Relaxed structures from a DFT study of Si on V's site paired with one V vacancy in VSi2 (P6222)

They can include metastable forms and reference structures, such as a clean host or a free molecule. Learned potentials proposed many of the starting structures, and made any amorphous part.

A periodic cell (Si109V52), relaxed in r2SCAN:
161
Lattice="0 0 12.6521 13.5893 0 0 -6.7947 11.7687 0" pbc="T T T"
Si 5.629 0.634 1.047
V 3.448 1.96 1.008
Si 3.323 4.522 1.047
Si -1.175 4.631 0.969
V 10.183 5.882 1.045
Si -1.136 7.207 1.029
Si 7.942 7.213 1.045
Si -3.439 8.497 1.049
V -1.148 9.802 1.044
Si -3.383 11.143 1.028
Si 9.975 0.538 1.08
Si 1.1 0.682 1.086
V 7.893 1.95 1.059
Si 1.109 3.186 1.06
Si 5.676 3.283 1.056
Si 10.123 3.315 1.058
Si 7.879 4.565 1.059
V 1.081 5.849 1.098
V 5.659 5.883 1.059
Si 3.414 7.19 1.056
Si 1.089 8.469 1.054
Si 5.623 8.463 1.051
V 3.365 9.783 1.057
V 7.904 9.825 1.056
Si 5.643 11.007 1.061
Si 1.08 11.083 1.056
Si 12.137 1.705 1.165
V 2.287 0.001 3.132
V 11.258 0.008 3.141
V -0.024 1.947 3.121
Si 2.36 5.291 3.146
V 6.779 0.002 3.171
Si 4.534 1.268 3.16
Si 9.012 1.282 3.192
Si 2.345 2.499 3.166
Si 6.78 2.646 3.169
V 4.496 3.916 3.168
V 9.067 3.929 3.176
Si 0.026 4.333 3.166
Si 6.784 5.203 3.172
Si -2.355 5.291 3.179
Si 4.549 6.597 3.166
Si 9.034 6.596 3.16
Si -0.003 6.791 3.16
V -2.276 7.865 3.158
V 2.268 7.865 3.164
V 6.789 7.854 3.159
Si 4.544 9.148 3.16
Si -4.556 9.158 3.16
Si -0.01 9.211 3.164
Si -2.284 10.5 3.152
Si 2.255 10.501 3.175
Si 6.781 10.742 3.167
Si 11.201 2.571 3.267
Si 12.491 0.687 5.18
V -1.077 5.845 5.218
Si -5.672 11.159 5.24
Si 3.423 0.65 5.272
Si 7.934 0.626 5.289
V 5.679 1.952 5.272
V 10.125 1.951 5.327
Si -1.043 3.172 5.25
Si 3.354 3.278 5.3
Si 7.893 3.284 5.279
Si 10.266 4.523 5.285
Si 1.205 4.603 5.346
Si 5.675 4.554 5.278
V 3.407 5.887 5.279
V 7.924 5.885 5.267
Si -3.425 7.2 5.264
Si 1.132 7.205 5.289
Si 5.649 7.211 5.278
Si -1.099 8.479 5.267
Si 3.434 8.501 5.27
Si 7.951 8.505 5.259
V -3.394 9.802 5.27
V 1.131 9.807 5.28
V 5.683 9.822 5.257
Si -1.179 11.133 5.273
Si 3.381 11.144 5.284
Si 1.151 0.718 7.316
Si 1.125 3.188 7.319
Si 5.702 11.165 7.342
Si 5.646 0.637 7.378
Si 10.167 0.627 7.403
V 3.418 1.959 7.391
V 7.935 1.96 7.389
V 12.44 1.957 7.399
Si 5.694 3.281 7.38
Si 10.228 3.275 7.4
Si -1.148 4.534 7.356
Si 3.371 4.569 7.393
Si 7.912 4.565 7.381
V -3.394 5.881 7.372
V 1.144 5.892 7.401
V 5.672 5.891 7.38
Si -1.103 7.189 7.366
Si 3.435 7.22 7.385
Si 7.96 7.211 7.371
Si -3.409 8.48 7.371
Si 1.109 8.486 7.384
Si 5.646 8.5 7.376
V -5.647 9.828 7.359
V -1.128 9.795 7.372
V 3.4 9.807 7.381
Si -3.368 11.137 7.366
Si 1.161 11.124 7.389
V 6.806 0.005 9.494
Si 0.027 1.276 9.452
Si 4.538 1.279 9.482
Si 9.08 1.284 9.512
Si 6.807 2.645 9.494
Si 11.344 2.642 9.51
Si 2.269 2.659 9.461
V 0.016 3.936 9.473
V 4.542 3.926 9.487
V 9.068 3.921 9.495
Si -2.247 5.194 9.47
Si 2.266 5.201 9.495
Si 6.803 5.203 9.488
Si 0.006 6.574 9.481
Si 4.534 6.566 9.486
Si 9.065 6.563 9.484
V -2.26 7.841 9.479
V 2.267 7.843 9.488
V 6.799 7.853 9.482
Si -4.528 9.126 9.478
Si 0.004 9.123 9.485
Si 4.537 9.124 9.482
Si -2.26 10.49 9.479
Si 2.271 10.491 9.492
Si 6.802 10.503 9.471
V -4.528 11.764 9.472
V 4.547 11.764 9.492
V 1.177 1.956 11.542
Si 3.429 0.634 11.571
Si 7.96 0.627 11.607
Si 12.539 0.638 11.574
V 5.667 1.961 11.595
Si -1.062 3.235 11.595
Si 3.376 3.276 11.576
Si 7.91 3.279 11.605
Si 1.177 4.544 11.603
Si 10.25 4.548 11.589
Si 5.693 4.562 11.599
V -1.131 5.897 11.564
V 3.407 5.879 11.6
V 7.936 5.882 11.6
Si -3.421 7.211 11.585
Si 1.108 7.189 11.598
Si 5.641 7.198 11.592
Si -1.103 8.487 11.584
Si 3.423 8.471 11.595
Si 7.954 8.489 11.588
V -3.394 9.802 11.589
V 1.135 9.793 11.596
V 5.668 9.801 11.583
Si -5.671 11.136 11.607
Si -1.159 11.126 11.588
Si 3.391 11.111 11.598
V 10.25 1.933 11.667

A periodic cell (Si109V52), relaxed in r2SCAN:
161
Lattice="0 0 12.6521 13.5893 0 0 -6.7947 11.7687 0" pbc="T T T"
Si 5.635 0.632 1.042
V 3.448 1.964 0.998
Si 5.689 3.285 1.043
Si 3.34 4.54 1.032
V 1.128 5.882 1.029
Si 3.418 7.197 1.05
Si -3.389 11.149 1.046
Si 9.995 0.549 1.081
Si 1.107 0.699 1.097
V 7.902 1.951 1.058
Si 1.041 3.251 1.07
Si 10.13 3.315 1.062
Si -1.064 4.638 1.089
Si 7.888 4.565 1.058
V -3.378 5.875 1.065
V 5.667 5.886 1.053
Si -1.1 7.207 1.058
Si 7.955 7.209 1.056
Si -3.427 8.499 1.059
Si 1.107 8.47 1.052
Si 5.633 8.468 1.052
V -1.145 9.803 1.054
V 3.376 9.792 1.055
V 7.903 9.828 1.064
Si 5.647 11.021 1.058
Si 1.093 11.086 1.056
Si 12.154 1.753 1.185
Si 2.332 2.669 3.04
V 11.298 0.05 3.148
Si 4.55 1.299 3.136
V 4.516 3.931 3.144
Si 2.251 5.233 3.13
V 2.291 0.05 3.175
Si 9.039 1.299 3.187
V 0 1.827 3.161
Si 6.795 2.653 3.161
V 9.073 3.931 3.179
Si -2.251 5.233 3.193
Si 6.794 5.216 3.161
Si 0 6.533 3.161
Si 4.521 6.577 3.155
Si 9.068 6.577 3.168
V -2.274 7.861 3.16
V 2.273 7.861 3.163
V 6.794 7.855 3.161
Si -4.549 9.141 3.163
Si 0 9.101 3.161
Si 4.548 9.141 3.16
Si -2.262 10.503 3.155
Si 2.261 10.503 3.167
Si 6.794 10.752 3.161
V 0 11.765 3.161
Si 11.257 2.669 3.283
Si 1.435 1.752 5.137
Si 3.594 0.549 5.242
Si 12.482 0.699 5.225
Si 1.063 4.638 5.233
Si 7.954 0.632 5.28
V 5.687 1.951 5.265
V 10.14 1.964 5.325
Si -1.042 3.251 5.252
Si 3.458 3.315 5.261
Si 7.9 3.285 5.28
Si 10.249 4.54 5.291
Si 5.701 4.565 5.265
V -1.129 5.882 5.294
V 3.378 5.875 5.258
V 7.922 5.886 5.269
Si -3.419 7.197 5.273
Si 1.1 7.207 5.264
Si 5.634 7.209 5.267
Si -1.108 8.47 5.271
Si 3.427 8.499 5.264
Si 7.955 8.468 5.271
V -3.377 9.792 5.267
V 1.144 9.803 5.269
V 5.685 9.828 5.259
Si -5.647 11.021 5.265
Si -1.093 11.086 5.266
Si 3.389 11.149 5.277
V 3.352 1.94 7.314
Si 5.636 0.629 7.37
Si 10.159 0.633 7.405
Si 1.063 0.654 7.382
V 7.928 1.96 7.387
V 12.415 1.971 7.424
Si 1.073 3.263 7.354
Si 5.685 3.28 7.371
Si 10.214 3.282 7.407
Si 3.339 4.546 7.367
Si -1.185 4.553 7.387
Si 7.901 4.563 7.385
V 1.128 5.886 7.382
V 5.657 5.883 7.372
V 10.182 5.887 7.391
Si -1.11 7.204 7.387
Si 3.419 7.206 7.372
Si 7.953 7.203 7.385
Si -3.423 8.479 7.383
Si 1.105 8.484 7.38
Si 5.637 8.49 7.375
V -5.664 9.808 7.388
V -1.132 9.801 7.38
V 3.395 9.806 7.377
Si -3.383 11.118 7.377
Si 1.16 11.124 7.386
Si 5.675 11.146 7.359
V 2.256 0 9.474
V 6.794 0.011 9.488
V 11.332 0 9.501
Si 0 1.3 9.487
Si 4.519 1.288 9.463
Si 9.07 1.288 9.512
Si 6.794 2.649 9.488
Si 2.26 2.654 9.453
Si 11.329 2.654 9.522
V 0 3.941 9.487
V 4.53 3.928 9.471
V 9.058 3.928 9.504
Si -2.26 5.205 9.493
Si 2.26 5.205 9.481
Si 6.794 5.208 9.488
Si 0 6.568 9.487
Si 4.53 6.569 9.475
Si 9.058 6.57 9.499
V -2.266 7.845 9.492
V 2.265 7.845 9.483
V 6.794 7.856 9.487
Si -4.532 9.126 9.493
Si 0 9.122 9.488
Si 4.531 9.126 9.482
Si -2.267 10.494 9.485
Si 2.266 10.494 9.489
Si 6.794 10.507 9.487
Si 3.429 0.632 11.57
Si 7.953 0.629 11.605
Si 12.526 0.654 11.592
V 1.174 1.971 11.551
V 5.661 1.96 11.588
Si -1.074 3.263 11.62
Si 3.375 3.282 11.568
Si 7.904 3.28 11.604
Si 10.249 4.546 11.608
Si 1.185 4.552 11.588
Si 5.688 4.563 11.59
V -1.128 5.886 11.592
V 3.407 5.887 11.584
V 7.932 5.883 11.603
Si -3.42 7.206 11.603
Si 1.109 7.205 11.588
Si 5.636 7.202 11.59
Si -1.105 8.484 11.595
Si 3.422 8.479 11.592
Si 7.952 8.49 11.6
V -3.396 9.806 11.598
V 1.132 9.801 11.594
V 5.663 9.808 11.587
Si -5.675 11.146 11.616
Si -1.16 11.124 11.589
Si 3.382 11.118 11.598
V 10.236 1.94 11.661

A periodic cell (Si109V52), relaxed in r2SCAN:
161
Lattice="0 0 12.6521 13.5893 0 0 -6.7947 11.7687 0" pbc="T T T"
Si 5.616 0.656 1.042
Si 1.56 0.773 1.023
Si 10.082 3.359 1.046
Si -1.131 7.277 1.022
Si 3.402 7.276 1.042
Si 5.651 8.477 1.042
V 3.378 9.787 1.041
Si 9.783 0.419 1.054
Si 11.726 1.541 1.053
V 7.898 1.957 1.066
Si 0.037 2.637 1.054
Si 5.736 3.232 1.065
V 2.02 3.784 1.054
Si 7.9 4.58 1.065
Si -0.817 4.889 1.084
Si 3.893 4.863 1.053
V -3.376 5.887 1.051
V 5.822 5.978 1.053
Si 8.002 7.236 1.053
Si -3.412 8.492 1.053
Si 1.11 8.46 1.065
V -5.651 9.826 1.056
V -1.15 9.799 1.053
Si 0.981 11.028 1.053
Si 5.685 10.977 1.06
Si -3.325 11.075 1.085
V 11.306 0.049 3.094
Si 4.521 1.337 3.146
Si 2.346 2.506 3.129
Si -2.226 5.184 3.131
Si 2.223 5.334 3.068
Si 0.045 6.539 3.11
V 6.778 0.019 3.176
Si 0.025 1.3 3.194
Si 9.039 1.321 3.195
Si 6.796 2.655 3.189
Si 11.343 2.663 3.221
V 0.053 3.928 3.179
V 4.55 3.899 3.164
V 9.074 3.929 3.182
Si 6.823 5.206 3.185
Si 4.543 6.589 3.154
Si 9.081 6.566 3.169
V -2.249 7.841 3.166
V 2.278 7.871 3.173
V 6.812 7.863 3.166
Si -4.514 9.123 3.168
Si 0.003 9.125 3.176
Si 4.544 9.138 3.152
Si -2.252 10.498 3.195
Si 2.248 10.504 3.158
Si 6.81 10.516 3.16
V -4.52 11.742 3.195
Si 3.444 0.645 5.28
Si 7.953 0.643 5.283
Si 12.476 0.648 5.276
V 1.15 1.975 5.279
V 5.675 1.97 5.285
V 10.197 1.972 5.284
Si -1.116 3.305 5.298
Si 3.375 3.293 5.259
Si 7.918 3.293 5.291
Si 1.202 4.575 5.252
Si 5.698 4.564 5.286
Si 10.243 4.571 5.272
V -1.12 5.895 5.263
V 3.415 5.884 5.253
V 7.943 5.89 5.277
Si -3.407 7.212 5.271
Si 1.112 7.216 5.264
Si 5.654 7.213 5.271
Si -1.098 8.487 5.275
Si 3.436 8.494 5.266
Si 7.96 8.493 5.274
V -3.387 9.816 5.279
V 1.142 9.82 5.274
V 5.677 9.818 5.262
Si -5.685 11.145 5.284
Si -1.147 11.144 5.287
Si 3.384 11.145 5.26
Si 10.172 0.644 7.38
Si 1.129 0.652 7.381
Si 5.644 0.651 7.392
V -1.116 1.972 7.379
V 3.41 1.975 7.385
V 7.94 1.968 7.39
Si 1.185 3.301 7.38
Si 5.697 3.291 7.392
Si 10.235 3.296 7.384
Si -1.137 4.577 7.378
Si 3.383 4.57 7.379
Si 7.914 4.569 7.388
V -3.385 5.895 7.381
V 1.149 5.891 7.374
V 5.673 5.892 7.38
Si -1.094 7.21 7.375
Si 3.432 7.213 7.367
Si 7.965 7.215 7.379
Si -3.411 8.493 7.379
Si 1.12 8.488 7.366
Si 5.648 8.494 7.371
V -5.648 9.815 7.378
V -1.122 9.814 7.379
V 3.408 9.818 7.369
Si -3.363 11.141 7.383
Si 1.169 11.137 7.38
Si 5.705 11.141 7.375
V 2.279 0.008 9.496
V 6.809 0.004 9.485
V 11.335 0.001 9.476
Si 0.039 1.306 9.46
Si 4.539 1.279 9.495
Si 9.077 1.284 9.499
Si 11.328 2.636 9.482
Si 2.297 2.678 9.507
Si 6.807 2.653 9.492
V 0.019 3.933 9.48
V 4.537 3.941 9.507
V 9.075 3.932 9.497
Si -2.252 5.198 9.475
Si 2.273 5.202 9.499
Si 6.807 5.215 9.488
Si 0.014 6.585 9.478
Si 4.535 6.577 9.473
Si 9.07 6.572 9.484
V -2.253 7.852 9.48
V 2.277 7.855 9.474
V 6.806 7.859 9.482
Si -4.518 9.137 9.488
Si 0.016 9.128 9.472
Si 4.544 9.135 9.468
Si -2.26 10.499 9.484
Si 2.268 10.491 9.476
Si 6.814 10.51 9.486
Si 12.507 0.648 11.538
Si 7.955 0.62 11.601
Si 3.419 0.693 11.649
V 1.163 2.007 11.58
V 5.689 1.962 11.586
Si -1.128 3.296 11.565
Si 7.92 3.291 11.606
Si 5.711 4.565 11.605
Si 10.246 4.564 11.599
Si 1.077 4.703 11.629
V -1.152 5.907 11.563
V 3.385 5.916 11.595
V 7.95 5.893 11.593
Si -3.417 7.223 11.59
Si 1.152 7.171 11.613
Si 5.654 7.231 11.574
Si -1.095 8.494 11.564
Si 3.431 8.483 11.57
Si 7.961 8.506 11.59
V -3.394 9.825 11.593
V 1.14 9.785 11.582
V 5.673 9.819 11.577
Si -1.157 11.134 11.583
Si 3.398 11.093 11.564
Si -5.684 11.174 11.628
V 10.224 1.922 11.665
Si 3.464 3.182 11.692

A periodic cell (Si109V52), relaxed in r2SCAN:
161
Lattice="0 0 12.6521 13.5893 0 0 -6.7947 11.7687 0" pbc="T T T"
Si 5.613 0.649 1.035
Si 1.225 0.701 1.011
Si 1.227 3.285 1.019
Si 5.629 8.462 1.05
V 7.911 9.824 1.048
Si 1.072 11.091 1.049
Si 9.981 0.523 1.054
Si 12.114 1.75 1.103
V 7.914 1.949 1.064
Si 5.659 3.268 1.058
Si 10.125 3.314 1.05
Si 3.371 4.532 1.078
Si -1.091 4.563 1.072
Si 7.868 4.553 1.058
V -3.377 5.859 1.051
V 1.155 5.872 1.05
V 5.668 5.884 1.05
Si -1.103 7.194 1.055
Si 3.421 7.185 1.057
Si 7.958 7.207 1.054
Si -3.42 8.496 1.056
Si 1.106 8.469 1.051
V -1.153 9.81 1.051
V 3.376 9.789 1.051
Si 5.684 11.035 1.058
Si -3.384 11.14 1.069
V 11.304 0.041 3.126
Si 4.483 1.372 3.113
Si 2.327 2.591 3.127
V 2.239 0.023 3.165
V 6.774 0.019 3.159
Si 0.017 1.347 3.179
Si 9.044 1.296 3.183
Si 6.781 2.655 3.165
Si 11.317 2.667 3.235
V 0.038 3.915 3.183
V 4.554 3.938 3.19
V 9.07 3.926 3.169
Si -2.243 5.206 3.163
Si 2.282 5.204 3.169
Si 6.799 5.207 3.169
Si 0.011 6.572 3.165
Si 4.538 6.575 3.165
Si 9.067 6.57 3.161
V -2.261 7.846 3.16
V 2.268 7.857 3.161
V 6.799 7.853 3.158
Si -4.53 9.134 3.159
Si -0.004 9.124 3.163
Si 4.53 9.129 3.159
Si -2.275 10.51 3.167
Si 2.249 10.501 3.157
Si 6.785 10.516 3.163
Si 3.435 0.648 5.26
Si 7.943 0.638 5.276
Si 12.48 0.643 5.265
V 1.146 1.972 5.284
V 5.667 1.961 5.277
V 10.189 1.963 5.287
Si -1.125 3.292 5.298
Si 3.378 3.286 5.272
Si 7.907 3.285 5.277
Si 1.178 4.562 5.276
Si 5.699 4.564 5.283
Si 10.227 4.561 5.278
V -1.122 5.883 5.272
V 3.407 5.89 5.275
V 7.939 5.887 5.273
Si -3.417 7.211 5.27
Si 1.115 7.212 5.272
Si 5.646 7.213 5.272
Si -1.105 8.488 5.269
Si 3.429 8.49 5.268
Si 7.956 8.488 5.268
V -3.397 9.814 5.269
V 1.134 9.811 5.268
V 5.669 9.812 5.265
Si -5.683 11.144 5.271
Si -1.163 11.141 5.273
Si 3.376 11.137 5.262
Si 1.119 0.64 7.372
Si 5.639 0.643 7.385
Si 10.165 0.635 7.38
V -1.127 1.963 7.378
V 3.409 1.963 7.378
V 7.936 1.961 7.386
Si 1.177 3.287 7.382
Si 5.698 3.284 7.382
Si 10.228 3.284 7.386
Si -1.15 4.567 7.383
Si 3.386 4.561 7.376
Si 7.911 4.563 7.384
V -3.388 5.888 7.383
V 1.142 5.89 7.378
V 5.673 5.888 7.38
Si -1.1 7.21 7.381
Si 3.432 7.213 7.38
Si 7.962 7.21 7.38
Si -3.415 8.489 7.381
Si 1.112 8.488 7.379
Si 5.644 8.489 7.377
V -5.655 9.81 7.373
V -1.127 9.808 7.379
V 3.402 9.81 7.376
Si -3.366 11.137 7.372
Si 1.163 11.131 7.378
Si 5.695 11.135 7.373
Si 0.021 1.288 9.448
V 2.273 0.001 9.482
V 6.799 0 9.487
Si 4.532 1.272 9.491
Si 9.075 1.277 9.497
Si 6.803 2.646 9.485
Si 11.33 2.639 9.49
Si 2.296 2.659 9.482
V 0.017 3.925 9.473
V 4.542 3.93 9.485
V 9.073 3.922 9.493
Si -2.249 5.194 9.492
Si 2.288 5.202 9.483
Si 6.807 5.203 9.493
Si 0.007 6.562 9.489
Si 4.538 6.565 9.486
Si 9.068 6.566 9.491
V -2.26 7.844 9.492
V 2.27 7.839 9.487
V 6.801 7.851 9.487
Si -4.524 9.128 9.487
Si 0 9.12 9.486
Si 4.533 9.122 9.482
Si -2.269 10.496 9.486
Si 2.261 10.484 9.484
Si 6.797 10.493 9.483
V 4.531 11.761 9.477
Si 12.501 0.641 11.543
V 1.149 1.965 11.533
Si 7.954 0.625 11.599
Si 3.392 0.72 11.645
V 10.231 1.922 11.636
V 5.678 1.963 11.58
Si -1.081 3.235 11.581
Si 3.429 3.199 11.647
Si 7.912 3.276 11.601
Si 5.699 4.546 11.602
Si 10.239 4.537 11.592
Si 1.187 4.551 11.58
V -1.119 5.861 11.607
V 3.423 5.867 11.603
V 7.943 5.881 11.603
Si -3.416 7.204 11.6
Si 1.115 7.199 11.594
Si 5.65 7.201 11.591
Si -1.101 8.474 11.595
Si 3.431 8.467 11.595
Si 7.956 8.483 11.596
V -3.398 9.815 11.602
V 1.133 9.79 11.591
V 5.663 9.807 11.591
Si -5.672 11.146 11.596
Si -1.162 11.13 11.587
Si 3.379 11.101 11.58

A periodic cell (Si109V52), relaxed in r2SCAN:
161
Lattice="0 0 12.6521 13.5893 0 0 -6.7947 11.7687 0" pbc="T T T"
Si 10.124 0.612 1.049
Si 10.187 3.264 1.037
Si 1.198 0.628 1.075
Si 5.649 0.642 1.07
V 3.422 1.972 1.071
V 7.923 1.953 1.066
Si 5.702 3.282 1.072
Si 1.324 3.365 1.081
Si -1.13 4.638 1.079
Si 3.437 4.586 1.067
Si 7.911 4.559 1.064
V -3.379 5.864 1.068
V 1.158 5.89 1.066
V 5.677 5.891 1.07
Si -1.094 7.217 1.067
Si 3.434 7.216 1.067
Si 7.957 7.21 1.07
Si -3.416 8.485 1.069
Si 1.118 8.483 1.068
Si 5.641 8.495 1.07
V -5.668 9.837 1.066
V -1.125 9.805 1.068
V 3.398 9.807 1.063
Si -3.345 11.131 1.063
Si 1.159 11.125 1.065
Si 5.662 11.119 1.08
Si -0.849 2.077 1.352
V 0.015 3.882 3.144
V 2.285 0.004 3.173
V 11.332 0.038 3.184
Si 4.539 1.273 3.187
Si 9.062 1.273 3.178
Si 2.271 2.581 3.231
Si 6.808 2.639 3.179
V 4.54 3.912 3.193
V 9.081 3.911 3.166
Si -2.249 5.199 3.189
Si 2.283 5.195 3.17
Si 6.804 5.196 3.181
Si 0.012 6.566 3.177
Si 4.543 6.574 3.18
Si 9.066 6.567 3.177
V -2.258 7.844 3.177
V 2.275 7.849 3.176
V 6.801 7.846 3.176
Si -4.524 9.127 3.178
Si 0.009 9.119 3.178
Si 4.535 9.127 3.18
Si -2.252 10.487 3.185
Si 2.274 10.494 3.175
Si 6.792 10.507 3.172
V 0.009 11.761 3.18
Si 11.307 2.634 3.257
Si 0.182 1.341 3.491
Si 3.429 0.646 5.297
Si 7.955 0.637 5.289
V 5.683 1.959 5.286
V 10.185 1.956 5.303
Si -1.108 3.271 5.308
Si 3.39 3.277 5.317
Si 7.912 3.284 5.285
Si 10.239 4.547 5.29
Si 1.164 4.556 5.265
Si 5.692 4.558 5.294
V -1.129 5.883 5.288
V 3.399 5.872 5.287
V 7.937 5.885 5.285
Si -3.415 7.207 5.286
Si 1.115 7.191 5.282
Si 5.649 7.209 5.286
Si -1.101 8.478 5.285
Si 3.429 8.483 5.286
Si 7.96 8.497 5.284
V -3.385 9.802 5.292
V 1.14 9.803 5.284
V 5.676 9.824 5.292
Si -5.67 11.141 5.271
Si -1.161 11.135 5.29
Si 3.379 11.13 5.288
Si 12.442 0.636 5.351
Si 1.119 3.2 7.339
Si 5.638 0.639 7.395
Si 10.163 0.634 7.399
Si 1.156 0.731 7.353
V 3.41 1.959 7.416
V 7.927 1.961 7.396
V 12.448 1.969 7.421
Si 5.69 3.285 7.396
Si 10.22 3.284 7.398
Si -1.153 4.553 7.395
Si 3.371 4.556 7.404
Si 7.904 4.565 7.393
V -3.399 5.887 7.394
V 1.13 5.866 7.385
V 5.671 5.891 7.395
Si -1.107 7.203 7.394
Si 3.43 7.207 7.394
Si 7.958 7.213 7.393
Si -3.415 8.485 7.396
Si 1.107 8.475 7.39
Si 5.641 8.485 7.395
V -5.651 9.827 7.389
V -1.127 9.802 7.393
V 3.397 9.8 7.391
Si -3.374 11.14 7.393
Si 1.159 11.125 7.392
Si 5.699 11.133 7.411
V 2.261 0.001 9.508
Si 0.012 1.274 9.501
Si 4.528 1.278 9.51
Si 9.052 1.272 9.496
Si 6.795 2.645 9.502
Si 11.323 2.642 9.496
Si 2.251 2.652 9.502
V 0.005 3.926 9.5
V 4.532 3.923 9.508
V 9.059 3.924 9.501
Si -2.259 5.196 9.502
Si 2.265 5.197 9.501
Si 6.799 5.203 9.502
Si 0.003 6.557 9.5
Si 4.535 6.571 9.5
Si 9.062 6.572 9.505
V -2.262 7.841 9.505
V 2.267 7.84 9.499
V 6.799 7.858 9.503
Si -4.528 9.134 9.505
Si 0.001 9.117 9.499
Si 4.535 9.13 9.502
Si -2.265 10.489 9.502
Si 2.26 10.482 9.496
Si 6.799 10.504 9.51
V -0.001 11.765 9.501
V 4.527 11.762 9.494
Si 3.422 0.645 11.612
Si 7.948 0.634 11.608
Si 12.416 0.701 11.599
V 10.172 1.946 11.576
V 1.116 1.989 11.636
V 5.664 1.963 11.611
Si -1.145 3.232 11.61
Si 3.373 3.289 11.609
Si 7.901 3.283 11.608
Si 1.157 4.566 11.605
Si 5.695 4.566 11.612
Si 10.217 4.552 11.605
V -1.126 5.866 11.615
V 3.409 5.893 11.607
V 7.928 5.891 11.613
Si -3.421 7.208 11.613
Si 1.111 7.206 11.607
Si 5.641 7.216 11.61
Si -1.103 8.481 11.607
Si 3.423 8.486 11.607
Si 7.954 8.494 11.613
V -3.396 9.808 11.616
V 1.127 9.8 11.608
V 5.655 9.83 11.62
Si -1.162 11.13 11.61
Si 3.363 11.128 11.599
Si -5.698 11.164 11.616

A periodic cell (Si109V52), relaxed in r2SCAN:
161
Lattice="0 0 12.6521 13.5893 0 0 -6.7947 11.7687 0" pbc="T T T"
Si 1.07 0.591 0.947
Si 1.09 3.308 0.947
Si 5.622 0.625 1.039
Si 10.158 0.639 1.04
V 3.404 1.938 0.98
V 7.897 1.949 1.04
Si 5.677 3.275 1.039
Si 10.18 3.264 1.007
Si 3.365 4.51 0.989
Si 7.895 4.546 1.024
V 1.096 5.894 0.979
V 5.65 5.878 1.028
V 10.181 5.859 1.035
Si -1.127 7.193 1.04
Si 3.425 7.23 1.013
Si 7.938 7.198 1.034
Si -3.433 8.469 1.031
Si 1.082 8.483 1.031
Si 5.629 8.496 1.04
V -1.146 9.795 1.035
V 3.382 9.8 1.032
V 7.905 9.803 1.023
Si -3.378 11.106 1.007
Si 1.152 11.129 1.038
Si -1.185 4.551 1.052
Si 5.666 11.137 1.06
Si 1.952 2.18 2.833
Si 2.404 5.552 2.905
Si -0.187 1.274 3.098
Si 4.487 1.273 3.146
Si 9.039 1.264 3.142
Si 6.777 2.631 3.142
Si 11.317 2.559 3.068
V 4.524 3.945 3.145
V 9.047 3.898 3.131
Si 6.801 5.191 3.123
Si -0.028 6.557 3.145
Si 9.045 6.555 3.142
V -2.285 7.84 3.143
V 6.785 7.828 3.145
V 2.251 7.895 3.144
Si -4.543 9.09 3.139
Si -0.023 9.118 3.146
Si 4.514 9.134 3.15
Si 6.774 10.441 3.148
Si -2.281 10.479 3.14
Si 2.242 10.489 3.148
V -4.55 11.67 3.099
V -0.023 11.751 3.144
V -0.027 3.868 3.15
Si -2.291 5.178 3.153
Si 4.59 6.611 3.155
V 4.505 11.76 3.177
Si 2.201 3.824 4.237
Si -1.307 3.224 5.224
Si 5.767 4.598 5.248
Si -5.715 11.137 5.229
Si 3.366 0.629 5.255
Si 7.937 0.619 5.258
Si 12.464 0.623 5.306
V 5.713 1.919 5.258
V 10.15 1.951 5.256
Si 7.909 3.26 5.255
Si 10.177 4.553 5.261
V -1.233 5.925 5.267
V 3.41 5.854 5.268
V 7.922 5.879 5.255
Si -3.453 7.211 5.257
Si 1.089 7.19 5.26
Si 5.636 7.215 5.277
Si -1.129 8.483 5.255
Si 3.41 8.474 5.263
Si 7.936 8.493 5.253
V -3.416 9.793 5.254
V 1.11 9.797 5.26
V 5.646 9.804 5.268
Si -1.195 11.122 5.255
Si 3.357 11.123 5.275
Si 0.645 4.589 5.539
Si 3.805 3.238 5.554
Si 1.125 0.703 7.306
Si 5.624 0.613 7.373
Si 10.153 0.631 7.371
V 3.388 1.909 7.441
V 7.912 1.952 7.373
V 12.429 1.963 7.386
Si 1.099 3.162 7.401
Si 5.712 3.277 7.399
Si 10.191 3.264 7.374
Si -1.216 4.544 7.396
Si 3.332 4.589 7.429
Si 7.898 4.561 7.366
V 1.114 5.904 7.423
V 5.656 5.884 7.376
V 10.167 5.88 7.371
Si -1.131 7.217 7.38
Si 3.416 7.209 7.369
Si 7.94 7.208 7.364
Si -3.436 8.48 7.367
Si 1.085 8.48 7.366
Si 5.622 8.482 7.375
V -1.144 9.797 7.363
V 3.377 9.792 7.368
V 7.916 9.815 7.354
Si -3.385 11.119 7.355
Si 1.145 11.117 7.369
Si 5.667 11.124 7.376
Si -0.02 1.25 9.471
Si 4.53 1.257 9.488
Si 9.05 1.267 9.474
Si 2.247 2.64 9.486
Si 6.79 2.626 9.49
Si 11.319 2.646 9.49
V -0.026 3.925 9.481
V 4.521 3.913 9.479
V 9.043 3.914 9.478
Si -2.289 5.197 9.49
Si 2.241 5.2 9.5
Si 6.784 5.191 9.477
Si -0.035 6.563 9.49
Si 4.519 6.565 9.479
Si 9.04 6.561 9.476
V -2.287 7.838 9.481
V 2.247 7.836 9.468
V 6.778 7.845 9.473
Si -4.551 9.12 9.467
Si -0.018 9.119 9.476
Si 4.517 9.125 9.475
Si -2.28 10.476 9.471
Si 2.252 10.484 9.476
Si 6.775 10.493 9.466
V -4.548 11.756 9.46
V -0.01 11.756 9.479
V 4.518 11.76 9.476
V 1.127 1.953 11.549
Si -5.697 11.103 11.546
Si 3.403 0.612 11.561
Si 7.94 0.63 11.586
Si 12.431 0.715 11.624
V 10.172 1.947 11.569
V 5.646 1.95 11.584
Si -1.128 3.185 11.633
Si 3.355 3.265 11.556
Si 7.889 3.272 11.584
Si 10.206 4.544 11.577
Si 1.141 4.558 11.55
Si 5.676 4.555 11.58
V -1.141 5.859 11.597
V 3.387 5.885 11.582
V 7.907 5.879 11.581
Si -3.441 7.193 11.582
Si 1.094 7.218 11.569
Si 5.622 7.21 11.582
Si -1.122 8.471 11.582
Si 3.401 8.492 11.57
Si 7.94 8.469 11.575
V -3.407 9.782 11.574
V 1.113 9.802 11.582
V 5.64 9.816 11.586
Si -1.172 11.116 11.581
Si 3.362 11.136 11.589
